Relaxed crystal structures

Zr4BN3 (Pm-3m), relaxed in PBEsol:
{"group": "Pm-3m", "cell": {"a": 4.619}, "sites": [["Zr", "1a", 0, 0, 0], ["Zr", "3c", 0, 0.5, 0.5], ["B", "1b", 0.5, 0.5, 0.5], ["N", "3d", 0.5, 0, 0]]}
